Relaxed point defects in CoFe3Zr2 (R-3m)

Each is one defect in a periodic cell, named by the atoms that it adds and removes. Nearby atoms may have rearranged, and its site needn't be the most stable one. Unless it was free, the lattice is the bulk crystal's, which may come from another functional.

One Zr vacancy (Co8Fe24Zr15, net moment 55.5 μB), relaxed in r2SCAN:
47
Lattice="-5.0197 -2.8981 -8.1286 0 -5.7962 8.1286 -5.0197 2.8981 8.1286" pbc="T T T"
Zr -5.02 -2.898 -0.806
Zr -5.02 -5.749 0.539
Zr -7.489 -1.473 0.539
Zr -2.551 -1.473 0.539
Fe -2.51 -5.796 2.033
Fe -6.266 -3.618 2.032
Fe -3.773 -3.618 2.032
Fe -1.255 -3.623 2.033
Fe -5.02 -1.459 2.032
Fe -6.274 0.725 2.033
Fe -3.765 0.725 2.033
Zr -5.02 -6.127 3.674
Zr -7.816 -1.284 3.674
Zr -2.224 -1.284 3.674
Co -5.02 -2.898 4.047
Zr -7.485 -4.321 4.531
Zr -2.555 -4.321 4.531
Zr -5.02 -0.052 4.531
Fe -6.3 -6.506 6.117
Fe -3.74 -6.506 6.117
Fe -5.02 -4.352 6.089
Fe -8.785 -2.203 6.117
Fe -6.279 -2.171 6.089
Fe -3.76 -2.171 6.089
Fe -1.255 -2.203 6.117
Fe -7.505 0.015 6.117
Fe -2.535 0.015 6.117
Zr -7.532 -4.349 7.62
Zr -2.508 -4.349 7.62
Zr -5.02 0.003 7.62
Co -5.02 -5.793 8.129
Co -7.526 -1.451 8.129
Co -2.513 -1.451 8.129
Zr -5.02 -2.898 8.627
Fe -8.781 -5.07 10.116
Fe -1.259 -5.07 10.116
Fe -5.02 1.445 10.116
Fe -2.51 -2.898 10.161
Fe -3.765 -0.725 10.161
Zr -5.02 -2.898 11.693
Co -7.503 -4.332 12.198
Co -2.536 -4.332 12.198
Co -5.02 -0.031 12.198
Fe -6.268 -3.619 14.227
Fe -3.771 -3.619 14.227
Fe -5.02 -1.456 14.227
Co -5.02 -2.898 16.248

One Fe vacancy (Co8Fe23Zr16, net moment 52.4 μB), relaxed in r2SCAN:
47
Lattice="-5.0197 -2.8981 -8.1286 0 -5.7962 8.1286 -5.0197 2.8981 8.1286" pbc="T T T"
Co -7.53 -1.449 -4.056
Co -5.018 -5.796 -4.045
Co -2.51 -1.453 -4.05
Zr -5.02 -2.894 -3.572
Fe -3.745 -0.763 -2.052
Fe -6.265 -5.076 -2.031
Fe -3.745 -5.034 -2.012
Zr -5.02 -2.903 -0.493
Zr -5.024 -5.795 0.504
Zr -2.51 -1.47 0.526
Zr -7.53 -1.431 0.49
Fe -2.51 -5.796 2.032
Fe -8.789 -3.61 2.037
Fe -6.27 -3.61 2.037
Fe -3.758 -3.633 2.038
Fe -1.261 -3.633 2.038
Fe -5.02 -1.449 2.032
Fe 0 -1.449 2.032
Fe -3.769 0.712 2.027
Fe -1.25 0.712 2.027
Zr -7.53 -1.428 3.539
Zr -5.024 -5.797 3.56
Zr -2.51 -1.467 3.574
Co -5.021 -2.898 4.083
Zr -2.51 -4.37 4.573
Zr -7.53 -4.32 4.571
Zr -5.02 0.004 4.557
Fe -6.265 -6.516 6.096
Fe -5.02 -4.347 6.096
Fe 0 -4.347 6.096
Fe -3.774 -2.178 6.097
Fe -6.295 -2.136 6.116
Fe -2.51 0 6.096
Fe -6.295 2.136 6.076
Zr -2.51 -4.374 7.621
Zr -7.53 -4.324 7.62
Zr -5.02 -0.004 7.636
Co -5.018 -5.797 8.11
Co -7.53 -1.445 8.114
Co -2.51 -1.449 8.12
Zr -5.015 -2.897 8.633
Fe -8.778 -5.062 10.155
Fe -6.281 -5.062 10.155
Fe -2.51 -2.898 10.161
Zr -5.015 -2.899 11.689
Fe -3.774 -3.618 14.224
Co -5.021 -2.898 16.238

One Co vacancy (Co7Fe24Zr16, net moment 52.5 μB), relaxed in r2SCAN:
47
Lattice="-5.0197 -2.8981 -8.1286 0 -5.7962 8.1286 -5.0197 2.8981 8.1286" pbc="T T T"
Co -2.51 -1.449 -4.064
Zr -5.02 -2.898 -3.598
Fe -5.02 -7.263 -1.989
Fe -3.772 -5.076 -2.045
Fe -2.51 -2.89 -2.045
Fe -8.799 -0.716 -1.989
Fe -6.282 -0.728 -2.045
Fe -3.758 -0.728 -2.045
Fe -1.24 -0.716 -1.989
Zr -5.02 -2.898 -0.536
Co -2.51 -4.347 0
Co -5.02 0 0
Zr -5.02 -5.766 0.5
Zr -7.504 -1.464 0.5
Zr -2.536 -1.464 0.5
Fe -2.51 -5.804 2.045
Fe -6.283 -3.628 2.029
Fe -3.756 -3.628 2.029
Fe -1.248 -3.618 2.045
Fe -5.02 -1.439 2.029
Fe -6.282 0.728 2.045
Fe -3.758 0.728 2.045
Zr -5.02 -5.795 3.55
Zr -7.528 -1.45 3.55
Zr -2.511 -1.45 3.55
Co -5.02 -2.898 4.064
Co 0 -2.898 4.064
Co -2.51 1.449 4.064
Zr -7.528 -4.346 4.578
Zr -2.511 -4.346 4.578
Zr -5.02 -0.002 4.578
Fe -5.02 -4.357 6.1
Fe -6.283 -2.169 6.1
Fe -3.756 -2.169 6.1
Fe -1.248 -2.178 6.084
Fe -2.51 0.008 6.084
Zr -7.504 -4.332 7.628
Zr -2.536 -4.332 7.628
Zr -5.02 -0.03 7.628
Co -2.51 -1.449 8.129
Zr -5.02 -2.898 8.665
Fe -8.799 -5.08 10.118
Fe -1.24 -5.08 10.118
Fe -5.02 1.466 10.118
Fe -2.51 -2.906 10.174
Fe -3.772 -0.72 10.174
Zr -5.02 -2.898 11.726
